Relaxed point defects in Ba2PrGaS5 (Ima2)

Each is one defect in a periodic cell, named by the atoms that it adds and removes. Nearby atoms may have rearranged, and its site needn't be the most stable one. Unless it was free, the lattice is the bulk crystal's, which may come from another functional.

S in place of one Pr atom (Ba16Ga8Pr7S41, charge +1), loosely relaxed in r2SCAN:
72
Lattice="0 -8.2951 8.1716 0 8.2951 8.1716 -13.6472 0 0" pbc="T T T"
S -12.414 1.351 2.633
S -8.089 1.285 2.686
Ba -3.4 1.357 2.76
Ba -10.235 -1.088 2.859
S -5.303 -1.303 2.962
S -1.27 -1.426 3.079
Ga -0.036 0.214 4.024
S -10.267 4.03 3.999
Ba -6.795 -4.075 4.099
S -3.398 -3.959 4.07
Ga -6.863 0.005 4.07
Ba -6.918 4.011 4.111
S -8.19 -1.287 5.288
S -5.339 1.071 5.321
Pr -3.375 -1.388 5.431
S -1.48 1.164 5.395
S -12.13 -0.621 5.66
S -10.854 1.004 6.341
Ba -3.4 -5.447 6.842
Ba -10.207 -2.943 6.792
S -1.28 -2.744 6.841
Ba -10.17 5.374 6.782
S -8.213 -5.483 6.944
Ba -3.492 2.874 6.853
S -1.402 5.466 6.946
S -12.262 -5.481 6.964
S -5.318 -2.816 7.03
S -8.235 2.815 7.113
S -5.412 5.533 7.059
S -11.991 2.554 7.162
Ba -6.738 -0.002 8.044
S -10.191 0.133 8.04
S -10.265 -8.1 8.149
Ga -6.814 -4.143 8.132
Ga 0.001 -4.101 8.119
Ba -6.843 -8.288 8.165
S -3.443 -0.183 8.171
Ga -6.867 4.179 8.219
S -3.332 8.098 8.177
Ba -0.26 -0.035 8.367
Ga -0.214 4.35 8.375
S -8.316 -3.02 9.349
S -12.063 5.085 9.327
S -5.312 -5.157 9.439
S -1.558 -5.063 9.396
S -12.147 -3.013 9.352
S -1.525 3.006 9.443
S -5.307 3.195 9.489
S -8.341 5.298 9.514
Pr -10.194 -5.506 9.633
Pr -3.486 -2.768 9.562
Pr -10.088 2.864 9.648
Pr -3.487 5.56 9.564
Ba -10.241 -1.405 11.021
S -12.177 1.241 11.019
S -8.219 1.243 10.956
Ba -3.513 1.298 10.964
S -1.461 -1.35 11.118
S -5.428 -1.389 11.16
Ba -13.621 -4.125 12.141
Ga -13.635 -0.024 12.236
S -10.33 3.977 12.237
S -3.424 -3.94 12.271
Ga -6.838 -0.006 12.259
Ba -0.079 3.913 12.267
S -12.166 -1.073 13.548
S -5.341 1.045 13.543
S -1.502 1.069 13.469
Pr -3.483 -1.378 13.608
S -8.346 -0.999 13.555
Pr -10.263 1.346 13.682
Ba -13.642 0.053 16.251

S in place of one Pr atom (Ba16Ga8Pr7S41, charge -1), loosely relaxed in r2SCAN:
72
Lattice="0 -8.2951 8.1716 0 8.2951 8.1716 -13.6472 0 0" pbc="T T T"
S -12.433 1.202 2.544
S -8.098 1.314 2.711
Ba -3.357 1.289 2.76
S -1.488 -1.377 2.943
S -5.296 -1.315 2.938
Ba -10.213 -1.143 2.969
Ga -13.614 -0.046 4.026
Ga -6.841 -0.003 4.037
Ba -13.609 -4.137 4.092
Ba -6.8 -4.098 4.113
S -3.408 -3.977 4.109
S -10.491 3.795 4.241
Ba -6.732 4.01 4.161
S -12.327 -1.336 5.286
S -8.093 -1.323 5.288
S -5.334 1.094 5.302
S -1.388 1.095 5.344
S -11.51 2.297 5.269
Pr -3.411 -1.388 5.435
Ba -3.391 2.809 6.841
Ba -3.419 -5.463 6.853
Ba -10.19 -2.735 6.873
S -1.386 5.467 6.912
S -12.228 -5.494 6.98
S -8.228 -5.487 7.028
Ba -10.151 5.546 6.994
S -5.349 5.479 7.022
S -5.391 -2.798 7.126
S -1.466 -2.788 7.053
S -8.248 2.898 7.07
S -11.931 2.936 7.21
Ba -6.908 0.097 8.021
S -10.199 -8.124 8.099
Ga -13.642 -4.15 8.135
S -3.416 -0.17 8.129
Ba -13.55 -0.06 8.123
S -3.367 8.09 8.141
Ga -6.839 4.183 8.207
Ga -0.012 4.273 8.188
Ba -6.79 8.269 8.176
Ga -6.834 -4.178 8.252
S -10.18 0.14 8.345
S -1.541 -5.161 9.391
S -12.129 -3.144 9.438
S -1.449 3.084 9.395
Pr -10.254 -5.677 9.474
S -5.267 -5.202 9.461
Pr -3.425 -2.756 9.483
S -5.292 3.139 9.457
S -12.094 5.168 9.491
S -8.252 5.329 9.534
Pr -3.429 5.528 9.531
S -8.388 -3.292 9.628
Pr -10.065 2.744 9.575
Ba -10.248 -1.295 10.944
Ba -3.409 1.311 10.906
S -1.39 -1.302 11.016
S -5.371 -1.384 11.104
S -12.188 1.368 11.124
S -8.183 1.35 11.177
Ba -0.144 -4.157 12.103
S -3.394 -3.951 12.24
Ga -6.785 -0.057 12.249
Ga -13.618 0.002 12.233
S -10.186 3.937 12.271
S -8.289 -1.153 13.474
S -12.126 -1.068 13.513
S -5.3 0.999 13.535
S -1.509 1.028 13.493
Pr -3.435 -1.382 13.603
Pr -10.212 1.407 13.595
Ba -0.021 -0.028 16.235

S in place of one Pr atom (Ba16Ga8Pr7S41, charge -3), relaxed in r2SCAN:
72
Lattice="0 -8.2951 8.1716 0 8.2951 8.1716 -13.6472 0 0" pbc="T T T"
S -12.719 1.041 2.391
S -7.944 1.315 2.625
Ba -3.355 1.265 2.763
S -5.312 -1.33 2.951
Ba -10.243 -1.01 2.971
S -1.61 -1.473 3.087
Ga -0.036 -0.1 4.026
Ba -13.611 -4.12 4.129
Ba -6.849 -4.078 4.067
Ga -6.838 -0.009 4.051
S -10.958 2.534 4.13
Ba -6.654 3.984 4.106
Ba -0.098 4.023 4.146
S -3.503 -4.027 4.165
S -9.783 4.236 4.186
S -12.333 -1.319 5.29
S -8.121 -1.322 5.287
S -1.444 1.074 5.346
S -5.339 1.06 5.355
Pr -3.421 -1.406 5.462
S -8.058 -5.468 6.801
Ba -3.4 -5.472 6.872
Ba -10.224 -2.797 6.852
Ba -3.399 2.775 6.91
S -12.251 -5.478 7.023
S -5.394 5.435 7.03
S -1.442 5.373 6.997
Ba -10.209 5.492 7.01
S -5.325 -2.753 7.121
S -1.436 -2.784 7.069
S -8.293 2.826 7.169
S -12.189 2.881 7.215
Ba -13.488 0.048 8.047
Ba -0.028 8.109 7.988
S -10.173 -8.039 8.138
Ga -6.791 -4.178 8.143
Ba -6.988 0.014 8.071
Ba -6.815 8.253 8.14
Ga 0 -4.147 8.211
S -3.369 -0.156 8.186
Ga -6.886 4.154 8.248
S -3.354 8.063 8.171
S -10.247 0.112 8.314
Ga -13.601 4.177 8.311
S -5.235 -5.165 9.425
S -8.316 -3.151 9.388
S -1.594 -5.075 9.461
Pr -3.415 -2.738 9.505
Pr -10.224 2.733 9.495
S -5.317 3.125 9.494
S -8.3 5.352 9.534
S -12.136 -3.173 9.558
S -1.524 3.155 9.553
S -12.189 5.397 9.553
Pr -3.443 5.485 9.568
Pr -10.319 -5.583 9.694
Ba -10.186 -1.276 10.948
Ba -3.424 1.282 10.958
S -5.408 -1.401 11.125
S -12.228 1.347 11.139
S -8.192 1.354 11.12
S -1.432 -1.399 11.155
Ga -13.633 -0.034 12.24
S -10.256 3.918 12.235
S -3.397 -4.01 12.283
Ga -6.804 -0.021 12.267
S -12.12 -1.112 13.492
S -8.327 -1.03 13.549
S -1.499 1.01 13.519
Pr -3.41 -1.449 13.635
S -5.248 0.928 13.562
Pr -10.191 1.424 13.646

S in place of one Pr atom (Ba16Ga8Pr7S41, charge -5), loosely relaxed in r2SCAN:
72
Lattice="0 -8.2951 8.1716 0 8.2951 8.1716 -13.6472 0 0" pbc="T T T"
S -13.194 1.418 2.396
S -7.984 1.228 2.648
Ba -3.091 1.28 2.76
S -5.321 -1.341 2.874
S -1.622 -1.447 3.031
Ba -10.21 -1.262 3.04
Ga -6.816 -0.065 4.04
Ba -6.814 3.934 4.046
S -3.453 -4.062 4.16
Ba -0.056 4.155 4.171
Ga -12.903 0.477 4.451
S -10.849 1.331 4.637
S -12.452 -1.582 5.271
S -8.048 -1.436 5.289
S -5.274 1.045 5.262
Pr -3.344 -1.412 5.364
S -1.244 1.104 5.481
S -8.018 -5.464 6.691
S -12.562 -5.405 6.759
Ba -3.354 -5.45 6.873
Ba -10.227 -2.893 6.907
Ba -3.392 2.797 6.862
Ba -10.178 5.486 6.937
S -5.518 5.49 6.877
S -1.446 5.393 7.012
S -5.293 -2.819 7.077
S -1.506 -2.621 7.139
S -8.229 2.804 7.091
S -12.138 2.901 7.2
Ba -6.947 -0.051 7.97
Ga -6.794 -4.225 8.124
Ba -13.465 0.029 8.126
S -3.369 8.103 8.139
Ba -0.008 8.095 8.061
Ba -6.763 -8.245 8.16
Ga -0.043 -4.061 8.167
S -3.556 -0.103 8.168
Ga -6.847 4.154 8.186
S -10.351 -7.956 8.29
S -10.261 0.073 8.272
Ga -13.582 4.158 8.279
S -5.242 -5.244 9.415
S -1.701 -4.857 9.428
S -8.277 -3.195 9.406
S -5.228 3.24 9.443
S -12.127 -3.214 9.53
Pr -3.504 -2.673 9.481
Pr -10.153 2.681 9.452
S -1.5 3.083 9.483
S -8.294 5.3 9.478
S -12.219 5.447 9.496
Pr -3.346 5.548 9.57
Pr -10.529 -5.73 10.341
S -7.975 1.308 10.805
Ba -3.464 1.288 10.927
S -1.403 -1.337 11.019
Ba -10.127 -1.234 10.965
S -12.212 1.357 11.143
S -5.445 -1.451 11.255
Ga -0.006 -0.014 12.219
S -10.181 3.844 12.191
Ba -6.794 4.165 12.185
Ba -0.056 4.202 12.17
S -3.36 -3.994 12.275
S -9.957 -3.879 12.312
Ga -6.828 0.052 12.276
S -12.162 -1.083 13.511
S -1.577 0.919 13.499
S -5.236 0.987 13.54
Pr -3.455 -1.45 13.623
S -8.415 -0.73 13.636
Pr -10.356 1.48 13.834

S in place of one Pr atom (Ba16Ga8Pr7S41, charge -2, atomic moments summing to 0.6 μB), loosely relaxed in r2SCAN:
72
Lattice="0 -8.2951 8.1716 0 8.2951 8.1716 -13.6472 0 0" pbc="T T T"
S -12.696 1.212 2.459
S -7.916 1.314 2.606
Ba -3.386 1.278 2.768
S -5.306 -1.354 2.97
S -1.564 -1.415 3.043
Ba -10.212 -1.044 2.962
Ga -0.035 -0.053 4.045
Ba -13.609 -4.103 4.123
Ba -6.842 -4.099 4.104
Ga -6.827 -0.016 4.051
Ba -6.678 4.025 4.113
S -3.445 -4.008 4.157
S -10.884 2.238 4.158
S -9.99 4.048 4.178
Ba -0.099 4.04 4.17
S -12.302 -1.253 5.275
S -8.132 -1.304 5.288
S -5.34 1.071 5.346
S -1.451 1.101 5.351
Pr -3.408 -1.399 5.457
Ba -3.396 -5.472 6.866
Ba -10.237 -2.756 6.859
Ba -3.411 2.788 6.907
S -12.235 -5.493 7.017
S -8.18 -5.493 6.971
S -5.379 5.439 7.04
S -1.437 5.407 7.011
Ba -10.242 5.497 7.03
S -5.347 -2.767 7.087
S -1.401 -2.77 7.076
S -8.29 2.864 7.113
S -12.182 2.909 7.185
S -10.197 -8.095 8.125
Ba -6.956 0.048 8.052
Ba -13.516 0.095 8.054
Ba -6.789 8.213 8.132
Ga -13.636 -4.16 8.219
Ga -6.792 -4.155 8.173
S -3.39 -0.158 8.172
Ga -6.884 4.159 8.239
S -3.372 8.078 8.171
S -10.242 0.129 8.328
Ga -13.597 4.193 8.301
S -5.226 -5.131 9.432
Pr -10.173 -5.643 9.512
S -1.595 -5.085 9.454
S -8.322 -3.159 9.454
Pr -3.401 -2.729 9.501
Pr -10.221 2.746 9.49
S -5.33 3.122 9.498
S -1.511 3.145 9.53
S -8.303 5.327 9.543
S -12.082 -3.276 9.579
S -12.197 5.412 9.563
Pr -3.434 5.495 9.562
Ba -10.227 -1.293 10.932
Ba -3.422 1.29 10.952
S -5.392 -1.384 11.126
S -1.404 -1.391 11.125
S -12.221 1.362 11.14
S -8.234 1.345 11.159
Ga -13.635 -0.023 12.236
S -10.238 3.926 12.25
S -3.397 -3.988 12.285
Ga -6.823 -0.044 12.266
S -12.127 -1.103 13.495
S -8.329 -1.139 13.504
S -1.504 1.002 13.524
Pr -3.409 -1.429 13.635
S -5.302 0.968 13.559
Pr -10.224 1.416 13.603
Ba -0.032 -0.142 16.191

S in place of one Pr atom (Ba16Ga8Pr7S41, charge -4, atomic moments summing to 0.6 μB), loosely relaxed in r2SCAN:
72
Lattice="0 -8.2951 8.1716 0 8.2951 8.1716 -13.6472 0 0" pbc="T T T"
S -13.057 1.399 2.344
S -7.965 1.279 2.602
Ba -3.092 1.276 2.776
S -5.342 -1.333 2.884
Ba -10.188 -1.185 2.982
S -1.651 -1.446 3.098
Ga -6.821 -0.014 4.025
Ba -0.018 -4.029 4.083
Ba -6.801 3.949 4.093
S -3.573 -4.084 4.174
S -10.305 4.143 4.157
Ga -12.82 0.68 4.475
S -10.698 1.542 4.612
S -12.344 -1.369 5.258
S -8.067 -1.343 5.294
S -5.273 1.075 5.264
Pr -3.423 -1.463 5.359
S -1.151 1.274 5.443
S -8.009 -5.5 6.718
S -12.375 -5.459 6.885
Ba -3.424 -5.475 6.882
Ba -10.193 -2.836 6.881
Ba -3.361 2.8 6.868
S -5.45 5.454 6.927
S -1.469 -2.721 6.986
S -1.416 5.378 7.007
Ba -10.25 5.452 6.967
S -8.266 2.844 7.05
S -5.381 -2.78 7.165
S -12.136 2.842 7.301
Ba -6.91 0.084 8.012
Ba -0.002 8.089 8.021
Ga -0.034 -4.093 8.123
S -3.435 -0.129 8.123
Ba -13.488 -0.014 8.116
S -10.277 -8.052 8.199
Ga -6.815 -4.267 8.191
Ga -6.864 4.148 8.173
S -3.343 8.085 8.16
Ba -6.779 8.256 8.152
S -10.18 0.08 8.338
Ga -13.59 4.148 8.318
S -1.677 -4.883 9.406
S -12.161 -3.121 9.443
S -5.307 3.126 9.426
S -5.228 -5.228 9.465
S -8.405 -3.392 9.499
Pr -3.49 -2.685 9.474
Pr -10.19 2.705 9.489
S -8.306 5.294 9.475
S -12.222 5.452 9.523
S -1.516 3.133 9.557
Pr -3.359 5.528 9.607
Pr -10.483 -5.736 9.999
Ba -3.463 1.284 10.93
Ba -10.166 -1.324 10.962
S -1.422 -1.306 11.033
S -5.486 -1.419 11.114
S -8.161 1.336 11.069
S -12.203 1.372 11.153
Ga -0.003 0.011 12.222
S -10.233 3.924 12.218
Ba -6.844 4.201 12.19
Ba -0.063 -4.084 12.263
S -3.396 -3.963 12.261
Ga -6.836 -0.024 12.286
S -12.155 -1.093 13.479
S -1.55 0.972 13.514
Pr -3.427 -1.452 13.64
S -8.379 -0.983 13.586
S -5.247 0.898 13.552
Pr -10.244 1.444 13.698

S in place of one Ga atom (Ba16Ga7Pr8S41, charge +3), relaxed in r2SCAN:
72
Lattice="0 -8.2951 8.1716 0 8.2951 8.1716 -13.6472 0 0" pbc="T T T"
Ba -10.205 -1.233 2.734
Ba -3.446 1.23 2.738
S -5.429 -1.379 2.904
S -8.223 1.38 2.905
S -1.933 -2.203 3.495
S -11.717 2.205 3.494
S -0.001 0.001 3.928
S -3.226 -3.798 3.985
Ga -6.825 0 4.026
S -10.423 3.799 3.985
Ba -6.963 -4.114 4.062
Ba -6.69 4.117 4.063
S -12.242 -0.814 5.194
S -1.408 0.816 5.194
S -8.309 -1.059 5.346
S -5.343 1.061 5.347
Pr -3.598 -1.337 5.617
Pr -10.052 1.34 5.62
Ba -10.289 -2.793 6.805
Ba -3.36 2.796 6.806
Ba -3.359 -5.507 6.918
Ba -10.291 5.508 6.921
S -12.194 -5.471 6.997
S -8.25 -5.497 6.95
S -5.439 -2.891 6.998
S -8.212 2.891 6.998
S -5.4 5.498 6.95
S -1.456 5.472 6.999
S -1.492 -2.842 7.113
S -12.159 2.841 7.113
S -10.319 -8.08 8.173
Ga -6.834 -4.214 8.183
Ga -0.006 -4.171 8.202
S -3.427 -0.156 8.166
Ba -6.824 0.001 8.202
Ba -0.003 0.002 8.234
S -10.223 0.156 8.169
Ga -13.644 4.172 8.203
Ga -6.818 4.216 8.182
S -3.332 8.085 8.172
Pr -10.141 -5.498 9.347
Pr -3.509 5.501 9.347
S -5.297 -5.235 9.435
S -12.138 -3.064 9.406
S -8.332 -3.143 9.437
S -5.319 3.146 9.436
S -1.512 3.065 9.406
S -8.353 5.237 9.434
S -1.396 -5.337 9.501
Pr -3.406 -2.796 9.541
Pr -10.244 2.802 9.539
S -12.257 5.34 9.502
Ba -10.227 -1.293 10.894
Ba -3.423 1.297 10.889
S -5.397 -1.339 11.095
S -1.464 -1.289 11.051
S -12.187 1.294 11.05
S -8.255 1.342 11.094
S -3.405 -3.972 12.236
Ga -0.001 0.002 12.208
S -10.247 3.972 12.24
Ba -0.165 -3.917 12.287
Ga -6.827 0.001 12.255
Ba -13.486 3.92 12.286
S -12.16 -1.082 13.47
S -8.339 -1.096 13.504
S -5.311 1.095 13.502
S -1.491 1.084 13.469
Pr -3.422 -1.369 13.584
Pr -10.227 1.366 13.583
Ba -0.002 -0.001 16.169
Ba -6.826 -0.001 16.337

S in place of one Ga atom (Ba16Ga7Pr8S41, charge +1), loosely relaxed in r2SCAN:
72
Lattice="0 -8.2951 8.1716 0 8.2951 8.1716 -13.6472 0 0" pbc="T T T"
Ba -10.288 -1.219 2.677
S -11.873 1.42 2.678
S -8.127 1.401 2.803
Ba -3.395 1.231 2.864
S -5.426 -1.395 2.959
S -1.867 -2.048 3.476
S -3.049 -3.721 3.954
Ga -6.852 0.007 4.019
S -10.096 4.06 4.058
S -0.204 0.608 4.345
S -12.404 -0.643 5.209
S -8.44 -0.968 5.267
Pr -10.248 1.5 5.292
S -5.394 1.045 5.379
Pr -3.682 -1.41 5.651
S -1.719 0.625 5.767
S -5.553 -3.05 6.731
Ba -10.333 -2.754 6.781
Ba -10.218 5.478 6.838
S -12.219 -5.429 6.935
S -12.257 2.85 6.922
Ba -3.46 2.827 6.884
S -8.265 -5.486 6.977
Ba -3.356 -5.497 6.951
S -5.411 5.503 6.968
S -8.243 2.792 7.056
S -1.456 5.561 7.127
S -1.526 -2.83 7.197
S -10.177 -8.113 8.057
Ba -6.958 -0.08 8.116
S -10.301 0.211 8.081
Ga -0.017 4.134 8.148
Ba -13.497 -8.183 8.168
Ga -6.818 -4.204 8.163
Ga -0.011 -4.187 8.201
Ga -6.831 4.176 8.178
S -3.375 8.141 8.216
S -3.667 -0.278 8.274
Ba -13.59 -0.018 8.311
S -8.255 -2.97 9.322
Pr -10.123 -5.461 9.43
S -12.137 -3.059 9.387
S -1.487 2.993 9.392
S -8.352 5.234 9.415
Pr -3.492 5.568 9.379
S -1.402 -5.351 9.515
S -5.256 -5.141 9.483
Pr -10.22 2.759 9.472
S -5.303 3.216 9.516
S -12.178 5.169 9.454
Pr -3.333 -2.837 9.655
Ba -10.192 -1.324 10.912
Ba -3.423 1.249 10.896
S -8.206 1.306 11.015
S -1.386 -1.359 11.116
S -12.161 1.274 11.07
S -5.314 -1.425 11.261
Ba -13.443 -4.216 12.156
Ga -6.772 0.02 12.247
Ba -13.47 3.925 12.221
S -10.237 3.967 12.213
Ba -7.028 4.157 12.206
Ba -6.81 -4.139 12.26
S -3.254 -4.033 12.324
Ga -13.62 -0.01 12.263
S -12.135 -1.047 13.536
S -8.287 -1.007 13.512
S -1.487 1.097 13.475
S -5.29 1.171 13.476
Pr -3.363 -1.385 13.621
Pr -10.204 1.351 13.606
Ba -6.845 0.014 16.31

S in place of one Ga atom (Ba16Ga7Pr8S41, charge +2, atomic moments summing to 0.7 μB), loosely relaxed in r2SCAN:
72
Lattice="0 -8.2951 8.1716 0 8.2951 8.1716 -13.6472 0 0" pbc="T T T"
S -11.972 1.247 2.549
Ba -10.235 -1.302 2.726
Ba -3.435 1.251 2.82
S -5.424 -1.384 2.944
S -8.173 1.387 2.877
S -1.879 -2.092 3.462
S -3.086 -3.726 3.963
Ga -6.833 -0.003 4.05
S -10.176 4.01 4.057
S -0.074 0.376 4.177
S -12.318 -0.699 5.245
S -8.389 -0.998 5.32
S -5.364 1.046 5.384
Pr -10.18 1.473 5.372
Pr -3.62 -1.361 5.649
S -1.579 0.768 5.571
S -5.502 -2.987 6.791
Ba -10.307 -2.779 6.814
Ba -10.237 5.471 6.848
Ba -3.353 -5.486 6.937
S -12.265 2.836 6.903
Ba -3.44 2.829 6.86
S -8.282 -5.486 7.027
S -12.226 -5.433 6.952
S -8.23 2.792 7.038
S -5.414 5.511 6.961
S -1.457 5.522 7.063
S -1.505 -2.812 7.172
S -10.288 0.205 8.092
Ga -0.014 4.124 8.143
Ba -6.832 -8.271 8.175
S -10.236 -8.083 8.157
Ga -6.817 -4.177 8.162
Ga -0.009 -4.177 8.207
S -3.563 -0.221 8.239
Ba -6.905 -0.058 8.164
Ga -6.82 4.175 8.163
S -3.362 8.127 8.201
Ba -13.627 0.005 8.301
S -12.137 -3.067 9.417
S -8.261 -2.986 9.363
S -1.503 3.013 9.386
S -8.341 5.218 9.405
Pr -3.501 5.555 9.363
Pr -10.123 -5.433 9.486
S -1.43 -5.305 9.524
S -5.274 -5.147 9.469
Pr -10.219 2.755 9.488
S -5.304 3.201 9.489
S -12.177 5.16 9.451
Pr -3.357 -2.812 9.629
Ba -10.194 -1.307 10.931
Ba -3.43 1.272 10.903
S -8.218 1.322 11.042
S -1.411 -1.347 11.12
S -12.168 1.276 11.068
S -5.356 -1.376 11.215
Ba -13.551 -4.096 12.22
Ba -13.48 3.91 12.227
S -10.224 3.963 12.23
Ba -6.987 4.156 12.216
Ba -6.801 -4.13 12.252
S -3.325 -4.005 12.299
Ga -13.629 -0.001 12.255
Ga -6.795 0.036 12.277
S -12.146 -1.05 13.533
S -1.496 1.102 13.469
S -5.304 1.183 13.495
Pr -3.388 -1.372 13.6
S -8.309 -0.984 13.564
Pr -10.224 1.376 13.621
Ba -13.582 0.063 16.256

Ba in place of one S atom (Ba17Ga8Pr8S39, charge +2), loosely relaxed in r2SCAN:
72
Lattice="0 -8.2951 8.1716 0 8.2951 8.1716 -13.6472 0 0" pbc="T T T"
Ba -3.337 1.339 2.724
Ba -10.291 -1.428 2.87
S -5.276 -1.406 2.927
S -1.392 -1.367 2.867
S -12.175 1.103 3.475
Ga -6.906 0.233 3.696
S -10.08 3.667 3.823
Ba -6.787 -4.057 4.029
S -3.334 -4.003 4.127
Ga -0.088 -0.26 4.319
Ba -0.163 4.19 4.287
Ba -6.53 4.251 4.35
S -5.336 1.06 5.244
Pr -3.485 -1.327 5.311
S -8.348 -0.892 5.256
S -1.572 0.958 5.415
S -12.297 -1.378 5.586
Pr -10.321 1.206 5.73
S -8 -5.422 6.791
S -12.312 -5.305 6.778
Ba -10.227 5.357 6.804
Ba -3.341 -5.471 6.891
Ba -10.076 -2.867 6.902
S -5.277 -2.698 6.942
Ba -3.452 2.745 6.898
S -12.266 2.809 6.955
S -8.252 2.828 6.983
S -5.316 5.372 7.024
S -1.466 5.352 7.025
S -1.688 -2.751 7.215
Ga -6.696 -3.992 7.973
Ga -0.067 -3.974 8.003
Ba -6.803 0.055 8.08
Ba -6.535 7.983 8.119
Ba -0.11 8.012 8.076
S -3.503 -0.115 8.249
Ga -6.832 4.112 8.204
Ga -0.005 4.071 8.21
S -3.352 8.036 8.169
Ba -0.072 0.006 8.274
S -10.235 0.184 8.303
S -10.326 -7.805 8.389
S -8.051 -2.843 9.331
S -5.339 -5.154 9.414
S -12.281 -2.85 9.351
S -12.124 5.191 9.38
S -8.312 5.301 9.368
S -0.91 -5.562 9.451
Pr -3.538 -2.591 9.546
S -1.462 2.994 9.48
S -5.363 3.072 9.5
Pr -11.672 -5.598 9.58
Pr -10.192 2.765 9.598
Pr -3.393 5.433 9.604
Ba -8.364 -5.919 9.849
Ba -10.143 -1.397 10.97
Ba -3.433 1.331 11.026
S -1.432 -1.353 11.146
S -12.153 1.333 11.174
S -8.234 1.333 11.172
S -5.375 -1.343 11.265
S -3.33 -3.987 12.181
S -10.17 3.955 12.226
Ba -13.631 4.119 12.193
Ga -13.609 -0.015 12.265
Ga -6.816 0.043 12.355
S -12.107 -1.111 13.531
Pr -3.355 -1.389 13.608
S -8.321 -1.031 13.635
S -5.248 0.983 13.633
S -1.469 0.979 13.575
Pr -10.19 1.45 13.64

Ba in place of one S atom (Ba17Ga8Pr8S39, charge +4), relaxed in r2SCAN:
72
Lattice="0 -8.2951 8.1716 0 8.2951 8.1716 -13.6472 0 0" pbc="T T T"
S -10.024 0.182 0.177
Ba -7.396 1.221 2.662
Ba -3.417 1.327 2.733
Ba -10.521 -1.47 2.781
S -5.44 -1.346 2.896
S -1.398 -1.327 2.862
S -12.228 1.354 2.999
S -9.366 3.21 3.714
S -3.309 -3.947 4.063
Ga -0.03 -0.001 4.084
Ga -6.342 -0.994 4.961
S -8.535 -0.697 4.976
S -5.443 1.045 5.273
S -1.541 1.063 5.312
Pr -3.177 -1.394 5.433
S -12.258 -1.095 5.422
Pr -10.486 1.352 5.621
S -5.732 -2.655 6.482
S -12.383 3.044 6.632
Ba -3.457 -5.425 6.841
Ba -3.454 2.777 6.845
S -12.267 -5.499 6.925
Ba -10.149 -2.715 6.85
Ba -10.218 5.468 6.895
S -5.358 5.361 6.96
S -1.443 -2.787 7.112
S -1.504 5.566 7.081
S -8.39 2.805 7.164
S -8.294 -5.558 7.397
Ga -0.011 -4.186 8.149
Ga -6.945 -3.911 8.146
S -3.474 -0.259 8.134
Ga -0.068 4.146 8.073
Ba -0.143 -8.287 8.175
Ba -0.084 0.101 8.202
S -10.445 0.281 8.218
Ga -6.879 4.142 8.184
S -3.573 8.104 8.188
Ba -6.795 0.199 8.327
S -8.169 -2.543 9.336
S -1.482 3.013 9.346
Pr -10.566 -5.544 9.376
S -1.51 -5.249 9.406
S -5.342 -4.876 9.404
S -5.338 3.057 9.406
S -12.172 5.037 9.4
S -12.179 -3.148 9.473
S -8.297 5.324 9.451
Pr -3.405 5.482 9.546
Pr -3.231 -2.691 9.62
Pr -10.204 2.804 9.606
Ba -10.339 -1.243 10.892
Ba -3.344 1.365 10.955
S -1.337 -1.271 11.13
S -5.241 -1.179 11.087
S -8.293 1.305 11.084
S -12.195 1.415 11.213
Ba -6.795 3.954 12.063
Ba -0.236 -4.146 12.229
Ga -6.801 0.031 12.182
Ba -0.032 4.113 12.249
S -3.397 -3.92 12.263
Ba -6.595 -3.66 12.312
S -10.097 3.953 12.325
Ga -13.599 0.062 12.355
S -8.323 -1.143 13.371
S -5.386 1.146 13.488
Pr -3.349 -1.316 13.634
S -12.092 -1.004 13.614
S -1.517 1.058 13.596
Pr -10.208 1.419 13.632
Ba -6.751 -0.327 15.906

Ba in place of one S atom (Ba17Ga8Pr8S39, charge -2), loosely relaxed in r2SCAN:
72
Lattice="0 -8.2951 8.1716 0 8.2951 8.1716 -13.6472 0 0" pbc="T T T"
Ba -6.845 -0.103 0.105
Ba -13.643 -0.032 0.162
S -1.849 -1.347 2.736
Ba -3.424 1.339 2.692
S -8.205 1.237 2.888
Ba -10.351 -1.4 2.988
S -5.451 -1.339 2.966
S -12.202 1.383 2.951
S -3.507 -3.989 4.007
Ga -13.42 -0.529 4.112
S -9.983 4.014 4.111
Ba -0.087 4.014 4.067
Ga -6.873 -0.049 4.174
Ba -6.628 4.289 4.238
Pr -10.141 1.458 5.108
S -1.461 0.905 5.188
Pr -3.405 -1.376 5.259
S -5.361 1.149 5.309
S -8.335 -1.024 5.572
S -11.755 -0.696 6.024
Ba -3.355 2.866 6.734
Ba -3.387 -5.435 6.81
Ba -10.259 -3.211 6.822
S -1.322 -2.823 6.833
Ba -10.155 5.332 6.921
S -1.363 5.525 6.874
S -5.08 5.645 6.898
S -5.325 -2.799 6.955
S -12.241 2.765 7.036
S -8.192 -5.543 7.167
S -12.187 -5.633 7.274
S -8.888 2.243 7.474
Ga -7.087 4.126 7.696
S -3.41 -0.201 8.105
Ba -0.358 0.093 8.07
Ga -13.643 4.173 8.062
S -10.184 -8.183 8.243
Ga -13.581 -4.067 8.156
Ga -6.837 -3.997 8.16
Ba -6.473 0.087 8.16
Ba -10.2 -0.149 8.423
S -5.453 3.087 9.206
S -8.268 -2.65 9.273
S -1.543 3.128 9.32
Pr -3.514 5.518 9.318
S -1.5 -5.06 9.414
S -12.094 -2.944 9.433
S -12.267 5.338 9.401
S -5.371 -5.037 9.49
Pr -3.41 -2.762 9.519
S -8.355 5.228 9.54
Pr -10.253 -5.579 9.656
Pr -10.35 3.135 9.78
S -12.166 0.997 10.618
Ba -3.464 1.409 10.866
S -5.348 -1.269 11.105
S -1.424 -1.326 11.08
S -8.403 1.16 11.051
Ba -10.21 -1.551 11.411
Ba -0.262 4.303 12.046
Ga -13.574 0.034 12.149
Ba -6.723 4.075 12.057
S -3.351 -3.934 12.182
Ga -6.843 0.024 12.256
S -10.489 3.888 12.4
S -1.366 1.287 13.327
S -5.373 1.215 13.426
Pr -3.338 -1.238 13.567
S -8.194 -1.033 13.701
S -12.159 -0.906 13.661
Pr -10.178 1.313 13.821
S -3.361 -0.028 16.235
